Relaxed structures from a DFT study of an N vacancy near the interface of Si3N4 on the polar faces of Al0.25Ga0.75N

They can include metastable forms and reference structures, such as a clean host or a free molecule. Learned potentials proposed many of the starting structures, and made any amorphous part.

A periodic cell (Al20Ga55H21N145Si50, charge +3), relaxed in r2SCAN:
291
Lattice="11.4786 0 0 -0.4415 11.4701 0 -0.3003 -0.2072 23.7841" pbc="T T T"
H 7.229 10.326 0.096
N 10.198 1.16 0.425
N 0.059 6.616 0.531
N 6.751 1.661 0.551
N 9.14 4.349 0.661
N 6.067 4.942 0.742
N 3.791 2.719 0.83
N 0.74 3.518 0.838
N 2.169 8.911 0.821
N 10.599 9.649 0.821
N 1.658 0.408 0.931
N 3.105 5.798 0.899
N 8.32 7.312 0.909
N 5.272 8.029 0.903
N 4.448 11.188 0.928
Ga 8.716 2.403 1.131
N 7.522 10.37 1.063
Ga 10.158 7.83 1.343
Al 9.298 10.916 1.341
Al 0.422 1.666 1.353
Ga 5.629 3.115 1.386
Ga 10.938 4.851 1.408
Ga 7.816 5.521 1.445
Ga 1.815 7.053 1.379
Ga 3.947 9.374 1.445
Al 0.869 10.179 1.42
Ga 3.361 0.885 1.494
Ga 2.558 4.119 1.48
Al 4.754 6.25 1.455
Ga 7.023 8.57 1.572
Ga 6.637 0.13 1.766
N 8.727 2.459 3.138
N 9.244 10.906 3.245
N 0.346 1.74 3.259
N 5.674 3.27 3.316
N 10.95 4.822 3.305
N 10.105 7.821 3.289
N 0.875 10.067 3.321
N 3.484 0.946 3.419
N 2.574 4.048 3.408
N 7.813 5.516 3.352
N 4.821 6.307 3.361
N 1.741 7.099 3.36
N 3.913 9.318 3.388
N 6.962 8.584 3.466
N 6.572 0.181 3.588
Ga 10.085 1.221 3.93
Ga 9.186 4.248 3.922
Al 3.039 5.82 3.949
Ga 10.573 9.622 3.949
Ga 1.671 0.432 3.951
Ga 7.001 2.02 4.024
Ga 3.893 2.742 4.013
Ga 0.798 3.501 3.976
Al 6.08 5.032 3.969
Ga -0.03 6.59 3.996
Ga 8.343 7.305 3.993
Al 5.216 8.065 4.018
Al 2.152 8.845 3.994
Ga 7.517 10.366 4.069
Ga 4.314 11.116 4.094
N 6.098 5.023 5.847
N 1.686 0.453 5.907
N 10.084 1.222 5.878
N 6.987 1.962 5.949
N 3.896 2.746 5.94
N 0.771 3.532 5.919
N 9.245 4.271 5.869
N 2.995 5.835 5.856
N -0.033 6.546 5.936
N 8.337 7.336 5.916
N 5.189 8.121 5.893
N 2.168 8.844 5.893
N 10.542 9.638 5.889
N 7.438 10.426 5.982
N 4.358 11.119 6.022
Ga 8.767 2.491 6.546
Ga 2.562 4.045 6.537
Al 10.975 4.791 6.518
Ga 7.869 5.534 6.496
Ga 4.772 6.311 6.526
Al 1.717 7.089 6.499
Ga 10.112 7.86 6.543
Ga 6.975 8.611 6.534
Al 3.89 9.35 6.548
Al 6.547 0.197 6.558
Ga 3.444 0.961 6.591
Ga 0.375 1.731 6.57
Ga 5.659 3.259 6.572
Ga 0.836 10.133 6.567
Ga 9.228 10.907 6.571
N 10.98 4.788 8.412
N 7.821 5.548 8.428
N 1.717 7.095 8.383
N 3.918 9.326 8.43
N 6.532 0.212 8.454
N 3.416 1.005 8.548
N 0.41 1.698 8.537
N 8.754 2.498 8.475
N 5.623 3.284 8.515
N 2.602 4.005 8.491
N 4.823 6.315 8.479
N 10.1 7.909 8.478
N 6.942 8.616 8.465
N 0.845 10.193 8.537
N 9.216 10.916 8.511
Ga 9.192 4.314 9.037
Ga -0.048 6.6 9.03
Ga 8.312 7.353 9.027
Al 5.219 8.089 9.041
Ga 10.085 1.235 9.132
Ga 6.973 1.993 9.113
Al 3.889 2.763 9.12
Ga 0.829 3.519 9.135
Al 6.103 5.036 9.059
Ga 3.013 5.816 9.089
Ga 2.148 8.852 9.119
Ga 7.427 10.403 9.09
Ga 4.306 11.133 9.076
Al 1.712 0.457 9.185
Ga 10.557 9.688 9.2
N 6.12 5.018 10.947
N 8.334 7.392 10.936
N 5.207 8.104 10.924
N 3.892 2.779 11.027
N 9.177 4.324 10.956
N 2.957 5.849 11.035
N -0.033 6.65 10.953
N 7.428 10.416 11.049
N 4.256 11.06 11.026
N 1.692 0.472 11.132
N 10.062 1.304 11.073
N 7.024 1.981 11.085
N 0.803 3.506 11.134
N 2.172 8.808 11.082
N 10.553 9.762 11.219
Ga 10.949 4.875 11.522
Ga 4.774 6.294 11.54
Ga 6.468 0.16 11.607
Al 8.773 2.59 11.579
Ga 5.669 3.254 11.637
Ga 7.848 5.635 11.587
Ga 10.087 7.91 11.613
Ga 6.978 8.61 11.571
Al 3.918 9.274 11.606
Ga 3.491 0.985 11.685
Al 0.34 1.726 11.671
Al 1.657 7.074 11.666
Ga 2.58 4.076 11.779
Ga 9.121 11.031 11.757
Ga 0.936 10.118 11.855
H 3.937 1.214 13.339
H 0.207 1.557 13.253
N 6.067 -0.048 13.439
N 8.911 2.973 13.382
N 4.991 6.162 13.438
N 10.766 5.212 13.45
N 8.045 5.802 13.509
N 1.377 7.152 13.544
N 9.975 7.836 13.517
N 6.968 8.338 13.476
N 4.043 8.715 13.561
N 5.549 3.199 13.721
N 2.915 4.315 13.662
N 8.969 0.022 13.819
N 1.581 9.84 13.796
H -0.041 4.548 13.86
Si 9.115 4.59 13.93
H 4.234 9.661 13.931
H 6.519 3.436 13.958
Si 8.37 7.442 14.016
Si 5.476 7.661 14.04
Si -0.231 6.844 14.104
Si 4.521 4.718 14.172
H 0.427 2.698 14.276
Si 2.376 8.338 14.289
Si 5.489 1.336 14.352
H 9.284 11.004 14.353
Si 8.781 1.745 14.541
Si 6.916 11.212 14.525
N 0.538 3.403 15.023
N 7.189 1.422 15.121
Si 2.16 3.923 15.129
Si 0.868 10.622 15.055
N 1.498 0.826 15.349
N 10.636 10.677 15.468
N 9.168 4.341 15.603
N 3.373 2.755 15.697
N 8.43 7.883 15.741
N 4.611 0.49 15.783
N 10.037 1.857 15.762
N 5.676 7.707 15.763
N 4.66 4.923 15.905
N -0.391 6.773 15.863
N 6.581 10.271 15.917
Si 10.58 3.472 16.009
N 2.799 7.991 15.993
Si -0.143 0.833 16.068
Si 2.995 1.191 16.107
H 9.019 5.143 16.199
N 1.952 5.21 16.339
Si 7.009 8.638 16.323
H 6.594 2.202 16.635
Si 4.608 3.411 16.704
Si 9.799 7.579 16.718
N 1.231 10.008 16.684
Si 4.363 7.919 16.765
Si 5.141 10.882 16.793
Si 0.474 5.728 17.005
Si 3.457 5.382 17.107
Si -0.414 10.209 17.077
N 5.952 2.621 17.345
Si 2.449 9.116 17.334
N 4.167 9.574 17.387
N 11.039 4.196 17.467
H 6.803 6.088 17.71
N 10.254 8.931 17.731
N -0.172 0.324 17.814
N 2.564 1.27 17.769
N 9.408 6.455 17.945
H 1.72 0.75 17.995
N 4.102 6.691 18.011
H 8.96 2.146 18.131
N 3.646 3.93 18.074
N 6.969 8.82 18.067
N 6.489 0.153 18.262
N 0.583 6.706 18.438
Si 7.946 6.028 18.634
Si 5.99 1.725 18.793
Si 2.838 2.614 18.754
Si 7.212 10.42 18.796
N 9.602 2.208 18.925
Si 10.054 3.892 18.901
N 2.033 8.776 19.035
Si 10.325 0.696 19.227
N 8.387 4.491 19.224
Si 10.57 6.484 19.236
N 8.877 10.696 19.304
Si 10.056 9.303 19.398
Si 6.487 8.107 19.605
N 4.256 1.906 19.704
Si 4.27 6.231 19.725
Si 1.58 7.26 19.746
N 1.598 3.043 19.887
N 10.981 4.926 19.936
N 5.435 4.862 20.048
Si 1.725 10.166 20.026
N 2.567 5.864 20.117
N 7.518 6.878 20.117
N 6.563 2.542 20.209
N 9.929 7.796 20.163
N -0.005 9.974 20.197
Si 7.149 4.168 20.325
N 4.917 7.827 20.328
N 6.545 9.755 20.271
N 2.125 0.392 20.408
Si 1.209 4.662 20.464
N 3.505 10.337 20.55
Si 4.978 3.271 20.591
Si 3.766 0.538 20.786
H -0.332 10.719 20.82
N 10.982 1.012 20.926
Si 1.12 1.652 20.9
Si 4.904 9.502 20.955
Si 8.738 7.407 21.327
H 0.189 8.259 21.346
N 0.74 7.405 21.401
H 7.708 0.982 21.5
Si 7.362 10.171 21.805
N 8.414 0.36 21.912
N 7.338 4.369 22.056
N 4.463 3.604 22.191
N 0.816 4.838 22.175
N 9.569 6.045 22.204
N 8.264 8.805 22.166
Si 9.841 1.296 22.343
N 4.157 0.995 22.363
N 1.644 2.282 22.418
N 10.118 3.065 22.369
H 5.387 6.127 22.407
N 5.632 10.36 22.383
Si -0.126 6.253 22.502
Si 8.962 4.427 22.693
Si 5.723 4.743 22.778
Si 3.353 2.443 22.913
Si 0.371 3.379 22.909
Si 5.341 0.193 23.301
H 1.888 8.672 23.583
H 10.247 9.428 23.582
H 7.957 7.248 23.685
H 5.024 7.837 23.667

A periodic cell (Al20Ga55H21N145Si50, charge +3), relaxed in r2SCAN:
291
Lattice="11.4786 0 0 -0.4415 11.4701 0 -0.3003 -0.2072 23.7841" pbc="T T T"
H 7.278 10.386 0.131
N 10.255 1.221 0.499
N 0.091 6.654 0.535
N 6.809 1.717 0.585
N 9.168 4.4 0.655
N 6.112 4.999 0.744
N 2.211 8.95 0.826
N 10.646 9.697 0.844
N 3.857 2.743 0.864
N 0.78 3.568 0.87
N 3.14 5.829 0.897
N 8.359 7.354 0.909
N 5.312 8.068 0.902
N 4.519 11.231 0.936
N 1.708 0.453 0.979
Ga 8.771 2.444 1.147
N 7.583 10.41 1.096
Ga 10.192 7.881 1.346
Al 0.469 1.71 1.387
Ga 5.679 3.167 1.402
Ga 10.963 4.886 1.415
Ga 7.854 5.567 1.45
Ga 1.853 7.089 1.377
Ga 3.991 9.419 1.442
Al 0.911 10.219 1.431
Al 9.353 10.968 1.377
Ga 3.418 0.914 1.51
Ga 2.603 4.145 1.484
Al 4.787 6.29 1.454
Ga 7.064 8.611 1.575
Ga 6.694 0.161 1.793
N 8.752 2.492 3.154
N 0.373 1.771 3.286
N 5.704 3.302 3.33
N 10.968 4.851 3.313
N 10.127 7.849 3.293
N 0.9 10.089 3.332
N 9.275 10.935 3.276
N 3.518 0.968 3.437
N 2.601 4.075 3.414
N 7.836 5.547 3.357
N 4.842 6.335 3.361
N 1.762 7.123 3.358
N 3.938 9.345 3.387
N 6.984 8.61 3.47
N 6.601 0.208 3.611
Ga 1.698 0.456 3.95
Ga 10.11 1.252 3.943
Ga 9.204 4.275 3.926
Al 3.059 5.844 3.947
Ga 7.025 2.05 4.033
Ga 3.918 2.767 4.013
Ga 0.822 3.531 3.978
Al 6.1 5.062 3.97
Ga -0.011 6.617 3.994
Ga 8.364 7.332 3.994
Al 5.237 8.09 4.015
Al 2.175 8.867 3.992
Ga 10.599 9.646 3.958
Ga 7.545 10.388 4.079
Ga 4.34 11.137 4.099
N 6.101 5.039 5.847
N 1.692 0.463 5.908
N 10.089 1.234 5.889
N 3.901 2.759 5.941
N 0.776 3.546 5.92
N 9.248 4.285 5.872
N 2.998 5.85 5.855
N -0.029 6.559 5.935
N 8.342 7.35 5.918
N 5.193 8.134 5.891
N 2.174 8.853 5.893
N 10.55 9.649 5.897
N 6.992 1.975 5.957
N 7.445 10.436 5.99
N 4.364 11.127 6.026
Ga 8.771 2.502 6.545
Ga 2.565 4.056 6.528
Al 10.976 4.802 6.51
Ga 7.871 5.547 6.49
Ga 4.774 6.324 6.517
Al 1.717 7.101 6.495
Ga 10.115 7.871 6.542
Ga 6.977 8.622 6.53
Al 3.891 9.359 6.543
Al 6.552 0.206 6.554
Ga 3.447 0.97 6.581
Ga 0.38 1.74 6.564
Ga 5.662 3.272 6.565
Ga 0.842 10.144 6.565
Ga 9.234 10.917 6.571
N 6.52 0.207 8.448
N 10.965 4.787 8.402
N 7.804 5.548 8.42
N 1.7 7.095 8.381
N 3.899 9.324 8.426
N 3.402 1 8.537
N 0.398 1.691 8.532
N 8.742 2.495 8.472
N 5.609 3.283 8.507
N 2.586 4 8.482
N 4.807 6.314 8.471
N 10.083 7.908 8.478
N 6.923 8.614 8.461
N 0.832 10.189 8.537
N 9.203 10.911 8.509
Ga 9.176 4.312 9.018
Al 6.085 5.034 9.044
Ga -0.069 6.595 9.017
Ga 8.291 7.351 9.015
Al 5.199 8.088 9.029
Ga 10.072 1.227 9.124
Ga 6.957 1.988 9.094
Al 3.873 2.754 9.1
Ga 0.808 3.511 9.116
Ga 2.997 5.809 9.068
Ga 2.13 8.85 9.114
Ga 7.415 10.399 9.083
Ga 4.289 11.132 9.06
Al 1.699 0.451 9.178
Ga 10.542 9.686 9.197
N 9.144 4.312 10.933
N 6.082 5.007 10.934
N -0.076 6.629 10.942
N 8.291 7.378 10.924
N 5.164 8.095 10.914
N 3.865 2.756 11.001
N 2.923 5.823 11.013
N 7.4 10.397 11.039
N 4.222 11.047 11.008
N 1.666 0.45 11.128
N 10.031 1.283 11.063
N 6.992 1.963 11.063
N 0.759 3.48 11.112
N 2.134 8.789 11.088
N 10.521 9.746 11.217
Al 8.739 2.574 11.544
Ga 10.91 4.85 11.504
Ga 4.737 6.285 11.515
Ga 6.438 0.142 11.583
Ga 5.64 3.233 11.605
Ga 7.814 5.614 11.561
Al 1.618 7.038 11.626
Ga 10.041 7.897 11.591
Ga 6.934 8.597 11.557
Al 3.88 9.269 11.583
Ga 3.463 0.971 11.68
Al 0.307 1.698 11.657
Ga 2.535 4.038 11.726
Ga 9.088 11.014 11.766
Ga 0.891 10.102 11.861
H 0.181 1.489 13.236
H 3.903 1.188 13.328
N 8.848 2.954 13.338
N 6.025 -0.097 13.408
N 10.711 5.173 13.439
N 4.892 6.144 13.423
N 7.979 5.762 13.484
N 1.332 7.061 13.515
N 9.903 7.798 13.491
N 6.892 8.296 13.457
N 2.848 4.194 13.61
N 3.972 8.683 13.574
N 5.5 3.172 13.695
N 8.949 -0.026 13.785
H -0.102 4.503 13.849
N 1.5 9.747 13.829
H 6.463 3.424 13.946
Si 9.052 4.554 13.909
H 4.149 9.636 13.937
Si 8.293 7.399 13.989
Si 5.408 7.637 14.044
Si 4.446 4.644 14.079
Si -0.304 6.808 14.06
H 0.315 2.604 14.217
Si 2.303 8.279 14.193
Si 5.476 1.3 14.334
H 9.262 10.984 14.363
Si 8.736 1.714 14.486
Si 6.891 11.189 14.478
N 0.456 3.283 14.984
N 7.146 1.404 15.058
Si 2.073 3.797 15.073
Si 0.807 10.47 15.154
N 1.58 0.669 15.361
N 10.623 10.648 15.53
N 9.113 4.309 15.582
N 9.981 1.798 15.657
N 8.315 7.812 15.706
N 4.617 0.469 15.764
N 3.268 2.761 15.798
N 4.503 4.986 15.785
N -0.458 6.792 15.821
N 5.565 7.799 15.778
N 6.57 10.288 15.893
Si -0.137 0.818 15.972
Si 10.49 3.382 15.985
N 2.761 7.706 16.047
Si 3.009 1.141 16.144
N 1.8 5.149 16.181
H 8.95 5.102 16.184
Si 6.972 8.667 16.324
Si 3.244 5.94 16.455
H 6.474 2.438 16.651
Si 9.714 7.645 16.657
Si 4.401 3.574 16.781
N 1.166 9.72 16.758
Si 5.201 10.965 16.796
Si 0.342 5.644 16.893
Si 4.329 8.033 16.871
Si -0.36 10.357 17.349
N 5.794 2.76 17.358
N 10.995 4.171 17.413
Si 1.624 8.3 17.467
N 10.082 9.001 17.602
N 4.307 9.6 17.57
N -0.086 0.613 17.658
N 2.718 1.199 17.825
H 6.849 6.138 17.79
N 9.444 6.521 17.947
N 4.033 6.598 17.888
N 7.015 8.922 18.064
N 6.478 0.24 18.209
N 3.499 3.97 18.201
N 0.707 6.91 18.222
H 2.19 0.449 18.252
Si 8.005 6.077 18.704
Si 5.936 1.784 18.765
Si 7.254 10.571 18.754
Si 2.795 2.534 18.867
Si 10.114 3.904 18.905
N 9.847 2.239 19.148
Si 4.011 5.344 19.129
N 2.295 8.553 19.093
Si 10.663 6.673 19.154
Si 3.802 9.32 19.202
N 8.856 10.872 19.172
Si 10.633 0.608 19.253
N 8.442 4.519 19.256
Si 9.9 9.414 19.253
N -0.241 10.425 19.323
Si 6.572 8.249 19.607
H 9.002 2.173 19.712
N 4.285 1.948 19.752
N -0.384 5.113 19.779
N 1.519 2.975 19.944
H 0.63 10.524 19.851
N 5.454 4.705 19.951
Si 1.776 7.174 19.97
N 2.544 5.67 20.081
N 6.665 2.457 20.214
N 7.569 6.998 20.157
N 10.053 7.955 20.156
N 4.922 8.315 20.156
Si 7.175 4.12 20.291
N 6.846 9.882 20.328
N 4.063 10.629 20.256
N 2.15 0.353 20.495
Si 1.164 4.589 20.452
Si 5.081 3.156 20.695
Si 3.721 0.535 20.767
N 11.082 0.937 21.138
Si 1.195 1.548 21.054
Si 5.272 9.823 21.054
Si 8.854 7.498 21.33
H 0.394 8.33 21.38
N 0.848 7.422 21.452
H 7.78 1.046 21.622
Si 7.628 10.279 21.855
N 8.536 0.459 21.983
N 7.372 4.388 22.023
N 0.808 4.862 22.153
N 9.624 6.09 22.167
N 8.451 8.877 22.233
N 4.566 3.587 22.253
H 5.414 6.139 22.34
N 4.228 0.988 22.356
Si 9.974 1.333 22.398
N 10.176 3.12 22.398
N 1.726 2.348 22.502
Si -0.098 6.269 22.524
N 5.858 10.498 22.491
Si 9.004 4.458 22.677
Si 5.775 4.779 22.782
Si 3.414 2.434 22.946
Si 0.426 3.415 22.938
Si 5.437 0.298 23.341
H 1.928 8.731 23.588
H 10.277 9.486 23.604
H 8 7.285 23.684
H 5.056 7.866 23.666

A periodic cell (Al20Ga55H21N145Si50, charge +1), relaxed in r2SCAN:
291
Lattice="11.4786 0 0 -0.4415 11.4701 0 -0.3003 -0.2072 23.7841" pbc="T T T"
N 10.241 1.234 0.478
N 0.099 6.646 0.514
N 9.215 4.438 0.692
N 6.105 5.012 0.746
N 7.049 1.99 0.759
N 3.877 2.715 0.83
N 10.623 9.71 0.822
N 0.792 3.545 0.861
N 3.138 5.824 0.924
N 8.348 7.394 0.889
N 2.187 8.959 0.898
N 7.521 10.437 0.901
N 1.685 0.455 0.984
N 5.282 8.052 0.967
N 4.379 11.205 0.993
Ga 8.784 2.537 1.268
Ga 1.88 7.165 1.315
Ga 10.203 7.888 1.316
Al 9.303 10.974 1.305
Al 0.448 1.7 1.39
Ga 5.732 3.181 1.416
Ga 11.008 4.919 1.411
Ga 7.857 5.598 1.438
Al 0.941 10.182 1.409
Ga 6.654 0.304 1.497
Ga 2.623 4.138 1.467
Al 4.788 6.292 1.455
Ga 7.016 8.665 1.522
Ga 3.886 9.324 1.531
Ga 3.366 0.951 1.565
N 9.247 10.963 3.219
N 0.378 1.785 3.293
N 8.816 2.544 3.258
N 10.992 4.873 3.315
N 10.134 7.864 3.275
N 6.59 0.234 3.413
N 5.694 3.333 3.36
N 2.608 4.077 3.409
N 7.846 5.571 3.355
N 4.852 6.343 3.378
N 1.768 7.122 3.381
N 6.992 8.643 3.435
N 0.874 10.127 3.357
N 3.511 0.993 3.471
N 3.949 9.356 3.478
Ga 10.12 1.262 3.948
Ga 9.23 4.319 3.95
Al 3.062 5.859 3.929
Ga 10.578 9.675 3.924
Ga 1.692 0.465 3.961
Ga 7.033 2.042 3.965
Ga 3.93 2.792 4.024
Ga 0.831 3.548 3.974
Al 6.111 5.079 3.975
Ga 0.009 6.641 3.984
Ga 8.366 7.369 3.963
Al 5.252 8.103 4.011
Al 2.163 8.883 3.963
Ga 7.5 10.445 3.992
Ga 4.384 11.163 4.054
N 1.705 0.488 5.926
N 10.11 1.249 5.9
N 7.006 1.983 5.923
N 0.79 3.569 5.928
N 9.267 4.322 5.899
N 6.126 5.06 5.859
N 3.016 5.865 5.858
N -0.02 6.582 5.941
N 8.353 7.38 5.902
N 5.219 8.146 5.896
N 2.177 8.877 5.893
N 10.546 9.673 5.882
N 7.443 10.474 5.936
N 3.915 2.782 5.958
N 4.392 11.159 6.007
Al 6.566 0.233 6.54
Ga 8.78 2.524 6.519
Ga 5.688 3.285 6.546
Ga 2.581 4.08 6.529
Al 10.995 4.83 6.518
Ga 7.89 5.582 6.49
Ga 4.791 6.342 6.511
Al 1.733 7.124 6.477
Ga 10.127 7.896 6.525
Ga 6.996 8.658 6.504
Al 3.907 9.385 6.506
Ga 0.846 10.161 6.544
Ga 9.231 10.935 6.548
Ga 3.47 0.987 6.568
Ga 0.396 1.764 6.566
N 6.545 0.234 8.444
N 10.991 4.813 8.416
N 7.83 5.578 8.428
N 1.724 7.119 8.374
N 6.951 8.644 8.448
N 3.925 9.35 8.407
N 3.428 1.023 8.539
N 0.419 1.721 8.541
N 8.761 2.522 8.462
N 5.638 3.304 8.502
N 2.611 4.027 8.49
N 4.831 6.338 8.474
N 10.105 7.933 8.472
N 0.848 10.214 8.53
N 9.219 10.935 8.5
Ga 9.197 4.335 9.019
Al 6.11 5.057 9.038
Ga -0.041 6.627 9.015
Ga 8.317 7.381 9.011
Al 5.225 8.114 9.015
Ga 4.315 11.15 9.048
Ga 10.089 1.254 9.108
Ga 6.983 2.014 9.093
Al 3.901 2.781 9.091
Ga 0.837 3.54 9.122
Ga 3.019 5.841 9.069
Ga 2.156 8.878 9.097
Ga 7.434 10.423 9.075
Al 1.72 0.474 9.164
Ga 10.563 9.709 9.184
N 9.173 4.331 10.944
N 6.117 5.029 10.931
N -0.04 6.664 10.943
N 8.329 7.404 10.926
N 5.202 8.119 10.906
N 3.896 2.788 11.002
N 2.951 5.864 11.017
N 7.427 10.423 11.038
N 4.256 11.068 11.004
N 1.694 0.48 11.117
N 10.059 1.31 11.057
N 7.024 1.987 11.071
N 0.797 3.514 11.123
N 2.169 8.823 11.073
N 10.551 9.773 11.215
Ga 10.945 4.885 11.502
Ga 4.769 6.305 11.516
Ga 6.467 0.166 11.588
Ga 3.494 0.995 11.644
Al 0.338 1.729 11.647
Al 8.771 2.594 11.56
Ga 5.671 3.262 11.615
Ga 7.844 5.643 11.567
Ga 10.079 7.923 11.604
Ga 6.97 8.619 11.558
Al 3.913 9.284 11.595
Ga 2.576 4.084 11.741
Al 1.65 7.086 11.651
Ga 9.118 11.038 11.742
Ga 0.933 10.129 11.853
H 0.202 1.522 13.224
H 3.944 1.215 13.318
N 6.048 -0.073 13.416
N 8.901 2.961 13.367
N 10.746 5.21 13.428
N 4.97 6.156 13.414
N 8.025 5.792 13.493
N 1.353 7.152 13.524
N 9.946 7.833 13.508
N 6.945 8.329 13.46
N 2.903 4.293 13.616
N 4.018 8.707 13.554
N 5.536 3.19 13.688
N 8.947 0.007 13.808
H -0.064 4.54 13.839
N 1.55 9.834 13.809
H 6.501 3.422 13.943
Si 9.099 4.582 13.912
H 4.208 9.65 13.933
Si 8.342 7.432 14.007
Si 5.453 7.652 14.028
Si 4.504 4.701 14.133
Si -0.255 6.838 14.084
H 0.387 2.647 14.228
Si 5.447 1.312 14.319
Si 2.345 8.331 14.291
H 9.258 10.986 14.344
Si 8.753 1.729 14.523
Si 6.889 11.192 14.512
N 0.505 3.371 14.957
N 7.158 1.405 15.092
Si 2.129 3.883 15.066
Si 0.823 10.584 15.084
N 1.435 0.789 15.369
N 10.592 10.628 15.487
N 3.335 2.719 15.647
N 9.158 4.32 15.58
N 4.571 0.463 15.749
N 8.386 7.855 15.737
N 10.003 1.828 15.752
N -0.421 6.752 15.836
N 5.649 7.686 15.75
N 4.634 4.887 15.857
N 6.545 10.248 15.901
Si 10.565 3.437 15.974
N 2.742 7.967 15.984
Si -0.207 0.78 16.101
Si 2.948 1.167 16.088
H 9.012 5.103 16.202
N 1.92 5.177 16.249
Si 6.972 8.621 16.333
H 6.566 2.192 16.599
Si 4.567 3.38 16.664
Si 9.759 7.533 16.702
Si 4.312 7.891 16.729
N 1.185 9.967 16.719
Si 5.091 10.854 16.765
Si 3.412 5.354 17.037
Si 0.464 5.687 16.954
Si -0.462 10.161 17.102
N 5.917 2.602 17.305
N 4.133 9.539 17.329
N 11.037 4.136 17.436
Si 2.409 9.08 17.393
N 2.538 1.286 17.739
H 6.8 6.068 17.749
N 10.149 8.903 17.716
N 11.169 0.246 17.829
N 9.407 6.375 17.9
N 4.054 6.644 17.941
N 3.594 3.917 18.011
H 1.916 0.591 18.121
H 9.063 2.034 18.13
N 6.937 8.815 18.091
N 6.452 0.144 18.227
N 0.61 6.649 18.376
Si 2.816 2.613 18.743
Si 7.962 5.98 18.651
Si 5.969 1.728 18.767
Si 7.059 10.389 18.834
Si 10.079 3.817 18.903
N 9.64 2.137 18.969
N 2.033 8.712 19.08
N 8.416 4.444 19.227
Si 10.616 6.376 19.169
Si 10.373 0.636 19.338
Si 10.086 9.185 19.399
Si 4.273 6.161 19.645
Si 6.504 8.066 19.648
N 8.785 10.602 19.578
N 4.26 1.943 19.653
Si 1.591 7.191 19.737
N 1.61 2.99 19.912
N 11.019 4.852 19.909
N 5.448 4.818 20.003
N 2.581 5.79 20.078
N 7.565 6.856 20.133
N 10.002 7.663 20.082
N -0.078 9.982 20.087
N 3.726 10.448 20.086
N 6.575 2.509 20.171
N 4.915 7.739 20.189
Si 1.746 10.033 20.246
N 2.126 0.343 20.343
Si 7.183 4.107 20.334
N 6.527 9.742 20.389
Si 1.239 4.608 20.474
Si 3.79 0.5 20.591
Si 5.006 3.243 20.58
H -0.392 10.606 20.83
Si 1.167 1.577 20.942
Si 4.76 9.373 20.854
N 11.003 0.976 21.007
N 0.741 7.303 21.346
Si 8.862 7.322 21.285
Si 8.033 10.203 21.284
H 0.276 8.207 21.353
H 1.888 9.515 21.622
N 8.506 0.32 21.986
N 8.581 8.827 22.015
N 7.374 4.34 22.058
N 4.53 3.487 22.195
N 0.86 4.807 22.174
N 9.621 6.001 22.193
N 4.064 0.815 22.277
H 5.359 6.041 22.34
Si 9.887 1.328 22.43
N 1.682 2.245 22.445
N 10.164 3.076 22.398
Si -0.07 6.23 22.505
N 4.785 9.57 22.499
H 7.702 0.578 22.564
Si 9.001 4.416 22.719
Si 5.752 4.698 22.793
Si 3.413 2.33 22.92
Si 0.427 3.364 22.934
Si 4.094 10.894 23.111
H 10.314 9.475 23.582
H 7.987 7.279 23.661
H 4.936 8.01 23.739
H 7.089 10.118 23.682
